Relaxed structures from a DFT study of these cases:
- a 2-atom Au cluster on α-cristobalite SiO2(101) with 4.9 single silanols per nm²
- a single Au adatom on α-cristobalite SiO2(101) with 4.9 single silanols per nm²
- a 3-atom Au cluster on α-cristobalite SiO2(101) with 4.9 single silanols per nm²
- a 4-atom Au cluster on α-cristobalite SiO2(101) with 4.9 single silanols per nm²
- a 5-atom Au cluster on α-cristobalite SiO2(101) with 4.9 single silanols per nm²
- a 6-atom Au cluster on α-cristobalite SiO2(101) with 4.9 single silanols per nm²

They can include metastable forms and reference structures, such as a clean host or a free molecule. Learned potentials proposed many of the starting structures, and made any amorphous part.

A slab (AuH16O64Si32, net moment 1 μB), relaxed in r2SCAN+rVV10 with the first 40 atoms held:
113
Lattice="12.8567 0 0 -2.0524 12.6918 0 0 0 26.8" pbc="T T F"
H 7.08 2.814 2
H 3.353 5.987 2
H -0.375 9.16 2
H 8.755 12.333 2
H 1.73 0.184 2.474
H 10.859 3.357 2.474
H 7.132 6.53 2.474
H 3.405 9.703 2.474
O 5.86 1.102 3.332
O 2.133 4.275 3.332
O 11.262 7.448 3.332
O 7.535 10.621 3.332
Si 6.589 2.542 3.355
Si 2.862 5.715 3.355
Si -0.866 8.888 3.355
Si 8.264 12.061 3.355
Si 2.254 0.294 3.843
O 9.267 0.518 3.774
Si 11.383 3.467 3.843
O 5.539 3.691 3.774
Si 7.656 6.64 3.843
O 1.812 6.864 3.774
Si 3.929 9.813 3.843
O 10.941 10.037 3.774
O 0 2.816 3.898
O 9.129 5.989 3.898
O 5.402 9.162 3.898
O 1.675 12.335 3.898
Si 5.232 0.017 4.345
O 2.383 1.84 4.29
Si 1.505 3.19 4.345
O 11.512 5.013 4.29
Si 10.634 6.363 4.345
O 7.785 8.186 4.29
Si 6.907 9.536 4.345
O 4.058 11.359 4.29
O 7.806 2.578 4.414
O 4.078 5.75 4.414
O 0.351 8.923 4.414
O 9.48 12.096 4.414
Si 10.781 11.24 4.847
Si 9.105 1.718 4.852
O 10.406 2.675 4.864
Si 5.378 4.891 4.852
O 6.679 5.848 4.865
Si 1.651 8.064 4.852
O 2.952 9.022 4.865
O -0.774 12.195 4.864
O 5.246 0.656 5.827
O 1.53 3.84 5.821
O 10.629 7.006 5.828
O 6.927 10.176 5.827
O 8.923 1.124 6.343
O 5.186 4.308 6.346
O 1.463 7.484 6.349
O 10.602 10.659 6.343
O 0.047 2.214 7.245
Si 4.583 0.436 7.276
Si 0.853 3.617 7.264
O 9.18 5.387 7.303
Si 9.975 6.795 7.286
O 5.459 8.538 7.259
Si 6.252 9.949 7.271
O 1.739 11.715 7.276
O 3.574 1.652 7.608
O -0.148 4.838 7.594
O 8.995 8.029 7.641
O 5.246 11.17 7.598
Si 9.407 1.359 7.872
Si 5.677 4.528 7.875
Si 1.955 7.703 7.877
Si 11.088 10.914 7.864
O 10.876 0.739 8.129
O 7.138 3.895 8.117
O 3.42 7.082 8.124
O -0.314 10.267 8.137
O 9.534 2.931 8.203
O 5.811 6.098 8.224
O 2.073 9.273 8.233
O -1.624 12.483 8.201
O 5.747 0.459 8.401
Si 12.417 1.144 8.367
O 2.01 3.628 8.395
Si 8.678 4.288 8.394
O 11.164 6.814 8.388
Si 4.966 7.464 8.376
O 7.403 9.968 8.408
Si 1.237 10.643 8.39
Si 5.023 12.294 8.747
O 8.351 0.593 8.832
Si 3.341 2.78 8.751
O 4.613 3.773 8.835
Si -0.377 5.948 8.754
O 0.903 6.936 8.842
Si 8.756 9.164 8.777
O 10.018 10.182 8.832
O -0.212 1.786 9.844
O 8.856 4.876 9.892
O 5.182 8.108 9.854
O 1.448 11.273 9.875
H 0.687 1.73 10.193
O 2.983 2.082 10.177
H 9.755 4.944 10.234
O -0.735 5.232 10.169
H 6.056 7.992 10.248
O 8.453 8.522 10.236
H 2.346 11.221 10.229
O 4.673 11.585 10.171
H -0.274 4.42 10.402
H 5.168 10.799 10.419
H 3.496 1.318 10.454
H 9.208 8.172 10.727
Au -1.034 8.66 10.662

A slab (AuH16O64Si32, net moment 1 μB), relaxed in r2SCAN+rVV10 with the first 40 atoms held:
113
Lattice="12.8567 0 0 -2.0524 12.6918 0 0 0 26.8" pbc="T T F"
H 7.08 2.814 2
H 3.353 5.987 2
H -0.375 9.16 2
H 8.755 12.333 2
H 1.73 0.184 2.474
H 10.859 3.357 2.474
H 7.132 6.53 2.474
H 3.405 9.703 2.474
O 5.86 1.102 3.332
O 2.133 4.275 3.332
O 11.262 7.448 3.332
O 7.535 10.621 3.332
Si 6.589 2.542 3.355
Si 2.862 5.715 3.355
Si -0.866 8.888 3.355
Si 8.264 12.061 3.355
Si 2.254 0.294 3.843
O 9.267 0.518 3.774
Si 11.383 3.467 3.843
O 5.539 3.691 3.774
Si 7.656 6.64 3.843
O 1.812 6.864 3.774
Si 3.929 9.813 3.843
O 10.941 10.037 3.774
O 0 2.816 3.898
O 9.129 5.989 3.898
O 5.402 9.162 3.898
O 1.675 12.335 3.898
Si 5.232 0.017 4.345
O 2.383 1.84 4.29
Si 1.505 3.19 4.345
O 11.512 5.013 4.29
Si 10.634 6.363 4.345
O 7.785 8.186 4.29
Si 6.907 9.536 4.345
O 4.058 11.359 4.29
O 7.806 2.578 4.414
O 4.078 5.75 4.414
O 0.351 8.923 4.414
O 9.48 12.096 4.414
Si 9.108 1.72 4.85
Si 10.773 11.236 4.848
O 10.408 2.676 4.865
Si 5.379 4.894 4.855
O 6.681 5.848 4.863
Si 1.65 8.066 4.856
O 2.953 9.021 4.863
O -0.774 12.185 4.867
O 5.232 0.622 5.844
O 1.537 3.826 5.827
O 10.667 7.01 5.82
O 6.942 10.188 5.818
O 8.931 1.142 6.349
O 10.508 10.648 6.325
O 5.204 4.336 6.362
O 1.466 7.499 6.358
O 9.245 5.319 7.226
O 5.506 8.497 7.209
Si 4.612 0.4 7.317
O 0.149 2.124 7.254
Si 0.897 3.56 7.281
Si 10.014 6.743 7.266
Si 6.293 9.909 7.259
O 1.782 11.68 7.378
O -0.141 4.748 7.628
O 8.98 7.93 7.618
O 5.265 11.106 7.621
O 3.628 1.623 7.679
Si 11.065 10.808 7.835
Si 9.458 1.349 7.868
Si 5.704 4.542 7.892
Si 1.951 7.691 7.893
O -0.33 10.138 7.916
O 10.924 0.726 8.088
O 7.176 3.922 8.115
O 3.434 7.089 8.106
O -1.625 12.365 8.229
O 9.559 2.91 8.257
O 5.82 6.106 8.285
O 2.056 9.247 8.311
O 5.824 0.424 8.399
Si 12.477 1.063 8.367
O 2.062 3.601 8.401
Si 8.725 4.287 8.368
O 11.18 6.761 8.385
Si 4.973 7.478 8.36
O 7.45 9.933 8.384
Si 1.145 10.584 8.397
Si 5.101 12.266 8.727
O 8.418 0.559 8.828
Si 3.391 2.772 8.803
Si -0.363 5.893 8.755
O 0.92 6.871 8.834
Si 8.761 9.062 8.758
O 10.044 10.041 8.832
O 4.665 3.766 8.854
O -0.174 1.703 9.847
O 8.943 4.966 9.832
O 5.167 8.217 9.805
O 1.002 11.151 9.898
H 0.706 1.605 10.234
H 9.841 4.91 10.185
O -0.731 5.211 10.187
H 6.058 8.17 10.179
O 8.39 8.366 10.181
H 4.835 10.579 10.224
O 4.904 11.546 10.202
O 3.048 2.136 10.254
H -0.247 4.421 10.449
H 8.802 7.522 10.39
H 1.741 11.553 10.391
H 3.713 1.581 10.699
Au 3.356 12.66 11.556

A slab (AuH16O64Si32, net moment 1 μB), relaxed in r2SCAN+rVV10 with the first 40 atoms held:
113
Lattice="12.8567 0 0 -2.0524 12.6918 0 0 0 26.8" pbc="T T F"
H 7.08 2.814 2
H 3.353 5.987 2
H -0.375 9.16 2
H 8.755 12.333 2
H 1.73 0.184 2.474
H 10.859 3.357 2.474
H 7.132 6.53 2.474
H 3.405 9.703 2.474
O 5.86 1.102 3.332
O 2.133 4.275 3.332
O 11.262 7.448 3.332
O 7.535 10.621 3.332
Si 6.589 2.542 3.355
Si 2.862 5.715 3.355
Si -0.866 8.888 3.355
Si 8.264 12.061 3.355
Si 2.254 0.294 3.843
O 9.267 0.518 3.774
Si 11.383 3.467 3.843
O 5.539 3.691 3.774
Si 7.656 6.64 3.843
O 1.812 6.864 3.774
Si 3.929 9.813 3.843
O 10.941 10.037 3.774
O 0 2.816 3.898
O 9.129 5.989 3.898
O 5.402 9.162 3.898
O 1.675 12.335 3.898
Si 5.232 0.017 4.345
O 2.383 1.84 4.29
Si 1.505 3.19 4.345
O 11.512 5.013 4.29
Si 10.634 6.363 4.345
O 7.785 8.186 4.29
Si 6.907 9.536 4.345
O 4.058 11.359 4.29
O 7.806 2.578 4.414
O 4.078 5.75 4.414
O 0.351 8.923 4.414
O 9.48 12.096 4.414
Si 9.108 1.721 4.847
O 10.408 2.678 4.864
Si 5.378 4.89 4.851
O 6.678 5.85 4.864
Si 1.65 8.064 4.853
O 2.953 9.02 4.865
Si 10.777 11.237 4.851
O -0.775 12.19 4.865
O 5.259 0.642 5.833
O 1.529 3.837 5.824
O 10.658 7.018 5.819
O 6.904 10.174 5.83
O 8.939 1.139 6.343
O 5.197 4.295 6.342
O 1.466 7.479 6.349
O 10.549 10.659 6.341
O 9.176 5.383 7.229
Si 4.593 0.423 7.284
O 0.107 2.172 7.258
Si 0.874 3.598 7.275
Si 9.981 6.786 7.26
O 5.457 8.571 7.32
Si 6.256 9.983 7.292
O 1.718 11.722 7.276
O 3.598 1.657 7.597
O -0.15 4.801 7.613
O 8.974 8.002 7.597
O 5.267 11.208 7.639
Si 9.44 1.391 7.862
Si 5.687 4.521 7.87
Si 1.936 7.701 7.884
Si 11.073 10.856 7.861
O -0.321 10.207 8.029
O 10.898 0.756 8.126
O 7.157 3.91 8.125
O 3.406 7.077 8.136
O 9.572 2.964 8.194
O 5.809 6.1 8.192
O 2.064 9.271 8.233
O -1.637 12.421 8.234
O 5.747 0.44 8.419
Si 12.45 1.111 8.378
O 2.039 3.631 8.399
Si 8.701 4.313 8.356
O 11.14 6.787 8.388
Si 4.951 7.45 8.372
O 7.437 9.999 8.398
Si 1.202 10.633 8.365
Si -0.391 5.933 8.749
Si 8.748 9.12 8.748
O 8.373 0.663 8.828
Si 3.363 2.769 8.752
O 4.633 3.769 8.84
O 0.881 6.928 8.835
O 10.033 10.096 8.844
Si 5.057 12.345 8.782
O 8.924 4.965 9.831
O 1.367 11.298 9.835
O -0.183 1.754 9.856
O 5.156 8.007 9.902
H 0.719 1.709 10.2
O 3.018 2.048 10.169
H 9.827 4.918 10.175
O -0.753 5.237 10.176
H 6.063 8.138 10.216
O 8.367 8.408 10.164
O 4.833 11.703 10.254
H 3.482 1.232 10.384
H -0.265 4.45 10.434
H 8.814 7.587 10.394
H 1.882 10.773 10.481
H 5.604 11.483 10.78
Au 3.37 9.076 11.178

A slab (AuH16O64Si32, net moment 1 μB), relaxed in PBEsol with the first 40 atoms held:
113
Lattice="12.8567 0 0 -2.0524 12.6918 0 0 0 26.8" pbc="T T F"
H 7.08 2.814 2
H 3.353 5.987 2
H -0.375 9.16 2
H 8.755 12.333 2
H 1.73 0.184 2.474
H 10.859 3.357 2.474
H 7.132 6.53 2.474
H 3.405 9.703 2.474
O 5.86 1.102 3.332
O 2.133 4.275 3.332
O 11.262 7.448 3.332
O 7.535 10.621 3.332
Si 6.589 2.542 3.355
Si 2.862 5.715 3.355
Si -0.866 8.888 3.355
Si 8.264 12.061 3.355
Si 2.254 0.294 3.843
O 9.267 0.518 3.774
Si 11.383 3.467 3.843
O 5.539 3.691 3.774
Si 7.656 6.64 3.843
O 1.812 6.864 3.774
Si 3.929 9.813 3.843
O 10.941 10.037 3.774
O 0 2.816 3.898
O 9.129 5.989 3.898
O 5.402 9.162 3.898
O 1.675 12.335 3.898
Si 5.232 0.017 4.345
O 2.383 1.84 4.29
Si 1.505 3.19 4.345
O 11.512 5.013 4.29
Si 10.634 6.363 4.345
O 7.785 8.186 4.29
Si 6.907 9.536 4.345
O 4.058 11.359 4.29
O 7.806 2.578 4.414
O 4.078 5.75 4.414
O 0.351 8.923 4.414
O 9.48 12.096 4.414
Si 9.111 1.719 4.866
O 10.415 2.678 4.881
Si 5.382 4.894 4.87
O 6.688 5.849 4.879
Si 1.652 8.064 4.871
O 2.959 9.022 4.88
Si 10.775 11.234 4.864
O -0.768 12.186 4.883
O 1.54 3.822 5.837
O 10.67 7.012 5.827
O 6.945 10.187 5.826
O 5.227 0.607 5.861
O 8.939 1.161 6.383
O 5.21 4.357 6.396
O 1.467 7.507 6.387
O 10.499 10.662 6.355
O 9.235 5.31 7.233
O 5.482 8.493 7.218
Si 4.601 0.389 7.34
O 0.146 2.106 7.267
Si 0.891 3.55 7.292
Si 10.005 6.741 7.272
Si 6.278 9.908 7.267
O 1.755 11.672 7.412
O -0.164 4.738 7.627
O 8.957 7.929 7.611
O 5.246 11.114 7.611
O 3.62 1.627 7.693
Si 9.442 1.368 7.92
Si 5.688 4.567 7.942
Si 1.927 7.696 7.941
Si 11.034 10.811 7.883
O -0.36 10.131 7.977
O 10.911 0.752 8.179
O 7.162 3.953 8.203
O 3.416 7.103 8.187
O 9.537 2.927 8.339
O -1.649 12.365 8.309
O 5.807 0.421 8.439
Si 12.475 1.084 8.429
O 2.05 3.611 8.427
Si 8.719 4.322 8.427
O 5.802 6.131 8.363
O 11.169 6.774 8.403
Si 4.958 7.513 8.416
O 2.028 9.249 8.383
O 7.429 9.941 8.408
Si 1.115 10.594 8.462
Si 3.377 2.767 8.832
Si -0.389 5.872 8.773
Si 8.73 9.04 8.777
Si 5.088 12.25 8.753
O 8.4 0.557 8.873
O 4.649 3.773 8.901
O 0.9 6.851 8.878
O 10.012 10.028 8.88
O 5.193 8.301 9.842
O -0.127 1.77 9.892
O 8.984 5.052 9.869
O 0.974 11.176 9.963
H 0.793 1.706 10.225
H 9.919 5.019 10.169
O -0.799 5.157 10.189
H 6.119 8.26 10.167
O 8.326 8.303 10.181
H 4.836 10.506 10.202
O 4.893 11.489 10.219
O 3.009 2.116 10.281
H 8.649 7.389 10.303
H -0.404 4.284 10.37
H 1.742 11.571 10.457
H 3.657 1.501 10.701
Au 3.316 12.58 11.546

A slab (AuH16O64Si32, net moment 1 μB), relaxed in rev-vdW-DF2 with the first 40 atoms held:
113
Lattice="12.8567 0 0 -2.0524 12.6918 0 0 0 26.8" pbc="T T F"
H 7.08 2.814 2
H 3.353 5.987 2
H -0.375 9.16 2
H 8.755 12.333 2
H 1.73 0.184 2.474
H 10.859 3.357 2.474
H 7.132 6.53 2.474
H 3.405 9.703 2.474
O 5.86 1.102 3.332
O 2.133 4.275 3.332
O 11.262 7.448 3.332
O 7.535 10.621 3.332
Si 6.589 2.542 3.355
Si 2.862 5.715 3.355
Si -0.866 8.888 3.355
Si 8.264 12.061 3.355
Si 2.254 0.294 3.843
O 9.267 0.518 3.774
Si 11.383 3.467 3.843
O 5.539 3.691 3.774
Si 7.656 6.64 3.843
O 1.812 6.864 3.774
Si 3.929 9.813 3.843
O 10.941 10.037 3.774
O 0 2.816 3.898
O 9.129 5.989 3.898
O 5.402 9.162 3.898
O 1.675 12.335 3.898
Si 5.232 0.017 4.345
O 2.383 1.84 4.29
Si 1.505 3.19 4.345
O 11.512 5.013 4.29
Si 10.634 6.363 4.345
O 7.785 8.186 4.29
Si 6.907 9.536 4.345
O 4.058 11.359 4.29
O 7.806 2.578 4.414
O 4.078 5.75 4.414
O 0.351 8.923 4.414
O 9.48 12.096 4.414
Si 9.109 1.716 4.87
O 10.417 2.677 4.891
Si 5.38 4.89 4.875
O 6.689 5.849 4.89
Si 1.651 8.061 4.875
O 2.961 9.022 4.891
Si 10.774 11.232 4.868
O -0.766 12.186 4.893
O 1.54 3.832 5.838
O 10.669 7.017 5.83
O 6.944 10.195 5.828
O 5.232 0.625 5.858
O 8.922 1.134 6.379
O 5.195 4.326 6.391
O 1.456 7.483 6.384
O 10.496 10.638 6.353
O 9.252 5.301 7.245
O 5.511 8.482 7.232
Si 4.609 0.396 7.339
O 0.158 2.103 7.273
Si 0.892 3.557 7.297
Si 10.01 6.743 7.282
Si 6.288 9.912 7.277
O 1.786 11.661 7.403
O -0.171 4.739 7.642
O 8.952 7.924 7.632
O 5.239 11.105 7.633
O 3.603 1.617 7.701
Si 9.465 1.332 7.906
Si 5.713 4.525 7.928
Si 1.958 7.666 7.928
O -0.322 10.092 7.935
Si 11.07 10.785 7.87
O 10.933 0.684 8.118
O 7.187 3.88 8.145
O 3.444 7.041 8.132
O 9.595 2.897 8.311
O 5.856 6.094 8.336
O -1.592 12.346 8.279
O 5.817 0.44 8.443
Si 12.489 1.045 8.407
O 2.056 3.623 8.434
Si 8.737 4.273 8.409
O 11.176 6.783 8.416
Si 4.983 7.463 8.401
O 2.087 9.227 8.359
O 7.447 9.957 8.415
Si 1.151 10.561 8.437
Si 3.379 2.768 8.841
Si -0.378 5.881 8.79
Si 8.746 9.052 8.793
Si 5.091 12.256 8.768
O 8.421 0.547 8.883
O 4.672 3.753 8.908
O 0.926 6.847 8.887
O 10.05 10.019 8.886
O -0.169 1.705 9.893
O 8.945 4.974 9.878
O 5.161 8.218 9.854
O 0.987 11.131 9.946
H 9.858 4.925 10.23
O -0.774 5.183 10.222
H 6.065 8.178 10.229
O 8.348 8.339 10.216
O 4.889 11.518 10.248
H 0.725 1.616 10.278
O 3.011 2.126 10.298
H 4.802 10.542 10.251
H 8.725 7.459 10.395
H -0.322 4.354 10.459
H 1.736 11.522 10.459
H 3.678 1.558 10.749
Au 3.313 12.616 11.676

A slab (Au2H16O64Si32), relaxed in r2SCAN+rVV10 with the first 40 atoms held:
114
Lattice="12.8567 0 0 -2.0524 12.6918 0 0 0 26.8" pbc="T T F"
H 7.08 2.814 2
H 3.353 5.987 2
H -0.375 9.16 2
H 8.755 12.333 2
H 1.73 0.184 2.474
H 10.859 3.357 2.474
H 7.132 6.53 2.474
H 3.405 9.703 2.474
O 5.86 1.102 3.332
O 2.133 4.275 3.332
O 11.262 7.448 3.332
O 7.535 10.621 3.332
Si 6.589 2.542 3.355
Si 2.862 5.715 3.355
Si -0.866 8.888 3.355
Si 8.264 12.061 3.355
Si 2.254 0.294 3.843
O 9.267 0.518 3.774
Si 11.383 3.467 3.843
O 5.539 3.691 3.774
Si 7.656 6.64 3.843
O 1.812 6.864 3.774
Si 3.929 9.813 3.843
O 10.941 10.037 3.774
O 0 2.816 3.898
O 9.129 5.989 3.898
O 5.402 9.162 3.898
O 1.675 12.335 3.898
Si 5.232 0.017 4.345
O 2.383 1.84 4.29
Si 1.505 3.19 4.345
O 11.512 5.013 4.29
Si 10.634 6.363 4.345
O 7.785 8.186 4.29
Si 6.907 9.536 4.345
O 4.058 11.359 4.29
O 7.806 2.578 4.414
O 4.078 5.75 4.414
O 0.351 8.923 4.414
O 9.48 12.096 4.414
Si 9.104 1.719 4.854
O 10.408 2.675 4.866
Si 5.374 4.891 4.851
O 6.681 5.843 4.867
Si 1.653 8.066 4.85
O 2.954 9.022 4.866
Si 10.78 11.238 4.859
O -0.774 12.193 4.864
O 5.263 0.661 5.822
O 1.524 3.84 5.823
O 10.648 6.989 5.83
O 6.935 10.172 5.827
O 5.142 4.316 6.341
O 1.472 7.487 6.349
O 8.908 1.149 6.353
O 10.597 10.679 6.366
O 0.116 2.134 7.226
O 1.783 11.665 7.23
Si 4.608 0.395 7.268
Si 0.887 3.556 7.272
O 9.204 5.349 7.308
Si 10.004 6.754 7.287
O 5.538 8.471 7.253
Si 6.294 9.904 7.281
O 3.581 1.589 7.619
O 9.009 7.972 7.637
O 5.261 11.095 7.634
O -0.155 4.737 7.652
Si 9.403 1.341 7.884
Si 5.675 4.479 7.86
Si 1.991 7.694 7.87
Si 11.097 10.873 7.899
O 7.142 3.831 8
O 10.882 0.729 8.085
O 3.457 7.066 8.093
O -0.285 10.255 8.11
O 9.521 2.9 8.291
O 5.831 6.038 8.269
O 2.1 9.254 8.259
O -1.646 12.434 8.302
O 5.775 0.413 8.388
Si 12.418 1.116 8.368
O 2.055 3.59 8.386
Si 8.654 4.258 8.382
O 11.205 6.761 8.375
Si 5.004 7.423 8.375
O 7.458 9.93 8.402
Si 1.26 10.629 8.37
Si -0.322 5.925 8.729
O 8.372 0.534 8.834
Si 3.364 2.718 8.762
O 4.646 3.702 8.838
O 0.946 6.905 8.825
Si 8.789 9.093 8.793
Si 5.038 12.242 8.759
O 10.062 10.086 8.863
O -0.283 1.847 9.818
O 5.199 8.085 9.849
O 1.472 11.312 9.832
O 8.831 4.812 9.893
H 8.644 5.73 10.116
H 0.6 1.833 10.209
O 3.002 2.021 10.185
O -0.51 5.244 10.23
H 6.08 8.02 10.237
O 8.451 8.355 10.196
H 2.361 11.238 10.205
O 4.675 11.564 10.193
H 12.048 4.324 10.271
H 3.399 1.167 10.383
H 5.155 10.772 10.454
H 9.1 8.307 10.933
Au 11.276 6.619 11.568
Au 10.122 8.276 12.99

A slab (Au2H16O64Si32), relaxed in r2SCAN+rVV10 with the first 40 atoms held:
114
Lattice="12.8567 0 0 -2.0524 12.6918 0 0 0 26.8" pbc="T T F"
H 7.08 2.814 2
H 3.353 5.987 2
H -0.375 9.16 2
H 8.755 12.333 2
H 1.73 0.184 2.474
H 10.859 3.357 2.474
H 7.132 6.53 2.474
H 3.405 9.703 2.474
O 5.86 1.102 3.332
O 2.133 4.275 3.332
O 11.262 7.448 3.332
O 7.535 10.621 3.332
Si 6.589 2.542 3.355
Si 2.862 5.715 3.355
Si -0.866 8.888 3.355
Si 8.264 12.061 3.355
Si 2.254 0.294 3.843
O 9.267 0.518 3.774
Si 11.383 3.467 3.843
O 5.539 3.691 3.774
Si 7.656 6.64 3.843
O 1.812 6.864 3.774
Si 3.929 9.813 3.843
O 10.941 10.037 3.774
O 0 2.816 3.898
O 9.129 5.989 3.898
O 5.402 9.162 3.898
O 1.675 12.335 3.898
Si 5.232 0.017 4.345
O 2.383 1.84 4.29
Si 1.505 3.19 4.345
O 11.512 5.013 4.29
Si 10.634 6.363 4.345
O 7.785 8.186 4.29
Si 6.907 9.536 4.345
O 4.058 11.359 4.29
O 7.806 2.578 4.414
O 4.078 5.75 4.414
O 0.351 8.923 4.414
O 9.48 12.096 4.414
Si 9.106 1.717 4.845
Si 5.375 4.893 4.842
Si 10.782 11.239 4.85
O 10.403 2.681 4.866
O 6.684 5.842 4.867
Si 1.65 8.062 4.852
O 2.953 9.019 4.865
O -0.775 12.196 4.864
O 5.245 0.673 5.818
O 1.549 3.844 5.82
O 10.643 6.978 5.838
O 6.911 10.18 5.83
O 8.943 1.101 6.33
O 5.156 4.304 6.326
O 1.454 7.462 6.338
O 10.613 10.653 6.346
O 0.125 2.192 7.247
Si 4.661 0.437 7.304
Si 0.921 3.599 7.281
Si 10.074 6.823 7.334
O 5.585 8.514 7.34
Si 6.324 9.949 7.318
O 1.877 11.687 7.324
O 9.284 5.414 7.463
O -0.092 4.807 7.64
O 3.625 1.618 7.681
O 9.078 8.04 7.668
O 5.299 11.131 7.719
Si 9.499 1.314 7.834
Si 5.723 4.506 7.823
Si 2.036 7.652 7.839
Si -1.665 10.881 7.843
O 7.196 3.833 7.923
O 10.968 0.691 8.044
O 3.502 6.994 7.973
O -0.209 10.221 8.026
O 9.636 2.9 8.145
O 5.911 6.059 8.205
O 2.183 9.217 8.193
O -1.514 12.452 8.182
Si 12.503 1.095 8.34
Si 8.705 4.193 8.321
O 5.881 0.513 8.358
O 2.086 3.597 8.402
O 11.291 6.865 8.394
Si 5.014 7.401 8.372
O 7.534 10.003 8.39
Si 1.33 10.577 8.372
O 8.47 0.595 8.841
Si 3.425 2.777 8.8
O 4.712 3.76 8.831
Si -0.285 5.952 8.771
Si 8.867 9.193 8.791
Si 5.113 12.324 8.8
O 1.027 6.891 8.853
O 10.156 10.164 8.861
O -0.19 1.711 9.837
O 8.684 4.583 9.945
O 5.028 7.94 9.894
O 1.444 11.123 9.894
O -0.68 5.281 10.201
H 0.674 1.599 10.253
O 3.139 2.178 10.277
H 5.857 8.225 10.289
O 8.579 8.543 10.252
H 2.329 11.14 10.277
O 4.841 11.662 10.256
H 9.543 4.728 10.366
H -0.162 4.526 10.496
H 3.92 1.964 10.82
H 9.313 8.46 10.863
Au 7.397 3.129 11.001
H 4.773 12.315 10.976
Au 5.901 1.522 12.153

A slab (Au2H16O64Si32), relaxed in r2SCAN+rVV10 with the first 40 atoms held:
114
Lattice="12.8567 0 0 -2.0524 12.6918 0 0 0 26.8" pbc="T T F"
H 7.08 2.814 2
H 3.353 5.987 2
H -0.375 9.16 2
H 8.755 12.333 2
H 1.73 0.184 2.474
H 10.859 3.357 2.474
H 7.132 6.53 2.474
H 3.405 9.703 2.474
O 5.86 1.102 3.332
O 2.133 4.275 3.332
O 11.262 7.448 3.332
O 7.535 10.621 3.332
Si 6.589 2.542 3.355
Si 2.862 5.715 3.355
Si -0.866 8.888 3.355
Si 8.264 12.061 3.355
Si 2.254 0.294 3.843
O 9.267 0.518 3.774
Si 11.383 3.467 3.843
O 5.539 3.691 3.774
Si 7.656 6.64 3.843
O 1.812 6.864 3.774
Si 3.929 9.813 3.843
O 10.941 10.037 3.774
O 0 2.816 3.898
O 9.129 5.989 3.898
O 5.402 9.162 3.898
O 1.675 12.335 3.898
Si 5.232 0.017 4.345
O 2.383 1.84 4.29
Si 1.505 3.19 4.345
O 11.512 5.013 4.29
Si 10.634 6.363 4.345
O 7.785 8.186 4.29
Si 6.907 9.536 4.345
O 4.058 11.359 4.29
O 7.806 2.578 4.414
O 4.078 5.75 4.414
O 0.351 8.923 4.414
O 9.48 12.096 4.414
Si 9.105 1.723 4.837
O 10.411 2.672 4.866
Si 5.38 4.894 4.854
O 6.681 5.85 4.863
Si 1.649 8.065 4.856
O 2.953 9.021 4.865
Si 10.774 11.236 4.854
O -0.773 12.186 4.867
O 1.529 3.78 5.848
O 10.678 7.018 5.817
O 6.94 10.185 5.819
O 5.263 0.605 5.855
O 8.872 1.146 6.32
O 10.527 10.666 6.345
O 5.207 4.331 6.357
O 1.46 7.506 6.362
O 9.268 5.302 7.192
O 5.484 8.495 7.201
Si 4.607 0.367 7.31
Si 0.925 3.533 7.324
Si 10.024 6.731 7.258
Si 6.285 9.899 7.256
O 1.719 11.672 7.29
O 0.149 2.114 7.363
O 8.973 7.899 7.617
O 5.268 11.104 7.619
O 3.639 1.604 7.66
O -0.102 4.739 7.651
Si 9.429 1.352 7.82
Si 5.717 4.54 7.884
Si 1.944 7.687 7.898
Si 11.029 10.808 7.876
O 10.867 0.649 7.961
O -0.356 10.151 8.006
O 7.194 3.923 8.092
O 3.426 7.091 8.112
O 9.591 2.905 8.221
Si 8.746 4.277 8.34
O 5.825 6.107 8.27
O 2.031 9.248 8.328
O -1.691 12.352 8.329
Si 12.377 1.042 8.404
O 2.107 3.578 8.425
O 11.188 6.742 8.381
Si 4.97 7.472 8.358
O 7.44 9.895 8.38
Si 1.15 10.601 8.358
O 5.751 0.296 8.463
Si 5.103 12.255 8.735
O 8.342 0.641 8.783
Si 3.441 2.737 8.811
O 4.685 3.768 8.847
Si -0.355 5.881 8.768
Si 8.741 9.016 8.77
O 10.026 9.99 8.844
O 0.914 6.883 8.851
O 8.966 4.965 9.8
O 5.16 8.203 9.806
O 1.267 11.347 9.807
O 12.445 1.729 9.872
H 9.859 4.898 10.166
O -0.72 5.199 10.201
H 6.054 8.181 10.176
O 8.367 8.289 10.175
O 5.167 11.551 10.238
H 3.167 1.105 10.301
O 3.302 2.056 10.268
H 8.709 7.399 10.32
H 4.843 10.641 10.303
H -0.269 4.381 10.436
H 12.106 1.164 10.598
H 0.993 10.855 10.585
Au 7.26 11.706 11.068
Au 9.577 11.959 11.902
